Crystal record: TiWAl (P63/mmc)

This crystal was built from TiNbAl (P63/mmc; itself a constructed crystal) by replacing Nb by W.

The geometry is from r2SCAN (our DFT code, 500 eV cutoff) under symmetry constraints. Values from the hybrid HSE06 (our DFT code) follow a separate relaxation.

Computing times, on virtual CPUs of a shared AMD EPYC server
Method | k-points | One run
r2SCAN (our DFT code) | 10×10×7 | 29 s on 1 CPU
SCAN+rVV10 (VASP) | 10×10×7 | not given
MS2 (GPAW) | 10×10×7 | not given
HISS (our DFT code) | 8×8×6 | 25 s on 4 CPUs
HSE06 (our DFT code) | 8×8×6 | 30 s on 4 CPUs
PBEsol+DMFT (w2dynamics) | 14×14×10 | not given
One run is the wall time to compute the 6-atom cell from scratch, at fixed geometry with those k-points, plus any analysis of its bands, orbitals and charges, which differs between methods. DMFT's k-points and times are for primitive cells, which can have fewer atoms, and one run covers its bands and all the iterations of its loop.

The plasma energy is the unscreened one, from the bands' slopes on the Fermi surface, which was sampled on a fine grid of its own, and not on the k-mesh. It is not the plasmon's energy, which is shifted by transitions between bands. Among metals that have been measured, Drude fits to optical data mostly come within 10% of such values for simple and noble metals. They are up to about 40% lower for transition metals and their compounds, and lower still for strongly correlated ones. The mean over directions is a root mean square. Spin-orbit coupling can matter with W: in tests on metals with 5d elements, it lowered the plasma energy by 5% typically and 17% at most. The product ρλ of resistivity and mean free path follows from the Fermi surface alone, which was sampled on a fine grid of its own, and not on the k-mesh. It assumes one mean free path λ for all electrons, and gives neither ρ nor λ by itself. The smaller it is, the less resistivity a thin film's or wire's surfaces add. As a guide to real films it is rough: among metals that have been measured, fits to resistivity against thickness match it for some, and are larger for most, at times tenfold. The mean over directions is a harmonic one, and can be far from the value in any one direction: here the values in the basal plane and along c differ by a factor of up to 1.5. Spin-orbit coupling can matter with W: in tests on W and Pt, it raised ρλ by 10 to 25%. HSE06 tends to make a metal's bands too wide and its moments too large, so a GGA is often nearer to measurement.

The crystal is hexagonal, P63/mmc (No. 194), with a = 4.485 Å, c = 5.348 Å. Its sites are Al 2d (2/3, 1/3, 1/4); Ti 2c (1/3, 2/3, 1/4); W 2a (0, 0, 0).

At 0 K, PBEsol in our DFT code finds an imaginary vibration in a supercell of 108 atoms, which may only come from too few k-points, though PBEsol in the program VASP finds no imaginary vibration at the zone centre.

Property | r2SCAN | HSE06
Formation energy (eV/atom) | −0.236 | −0.229
Volume per atom (Å³) | 15.53 | 15.41
Drude plasma energy (mean over directions), in eV | 4.06 | n/a
Resistivity times mean free path, ρλ (mean over directions), in 10⁻¹⁶ Ω m² | 14.5 | n/a

It has no band gap in r2SCAN, and the states at the Fermi level are mainly Ti d and W d. It has none in HISS or HSE06 either. Dynamical mean-field theory (PBEsol+DMFT in w2dynamics; U = 3.7 eV and J = 0.57 eV on Ti d) describes the paramagnet at 600 K. Such results depend on U and J. The paramagnet is a Fermi liquid. It has a mass enhancement of 1.1 and no large unscreened d moment.